Relaxed surfaces of ScSbSe (P4/nmm)

Miller indices refer to the conventional cell with roughly a = 3.8 Å, c = 9.9 Å. A slab's termination, or an adsorbate's site, needn't be the most stable one. Unless it was free, the lattice is the bulk crystal's, which may come from another functional.

A (001) slab with Sc2Se4 beyond the crystal's formula (Sb4Sc6Se8), relaxed in r2SCAN:
18
Lattice="3.8559 0 0 0 7.7117 0 0 0 27.5765" pbc="T T F"
Se 2.892 2.991 7.487
Se 2.892 6.649 7.488
Sc 0.964 4.821 7.635
Sc 2.892 2.817 10.057
Sc 2.892 6.822 10.059
Se 0.964 0.964 10.287
Se 0.964 4.819 10.302
Sb 2.892 2.893 13.195
Sb 2.892 6.746 13.197
Sb 0.964 0.966 14.38
Sb 0.964 4.818 14.381
Se 2.892 2.892 17.274
Se 2.892 6.748 17.289
Sc 0.964 0.89 17.517
Sc 0.964 4.895 17.52
Sc 2.892 2.891 19.942
Se 0.964 1.063 20.089
Se 0.964 4.721 20.089

A (001) slab with Sb2 beyond the crystal's formula (Sb4Sc2Se2), relaxed in r2SCAN:
8
Lattice="3.8559 0 0 0 3.8559 0 0 0 25.8906" pbc="T T F"
Sb 2.892 2.892 7.317
Sb 0.964 0.964 8.596
Se 2.892 2.892 11.54
Sc 0.964 0.964 11.621
Sc 2.892 2.892 14.27
Se 0.964 0.964 14.351
Sb 2.892 2.892 17.295
Sb 0.964 0.964 18.574

A (001) slab with Sc2Se2 beyond the crystal's formula (Sb2Sc4Se4), relaxed in r2SCAN:
10
Lattice="3.8559 0 0 0 3.8559 0 0 0 27.5765" pbc="T T F"
Se 2.892 2.892 7.348
Sc 0.964 0.964 7.798
Sc 2.892 2.892 10.144
Se 0.964 0.964 10.421
Sb 2.892 2.892 13.201
Sb 0.964 0.964 14.375
Se 2.892 2.892 17.156
Sc 0.964 0.964 17.432
Sc 2.892 2.892 19.778
Se 0.964 0.964 20.228
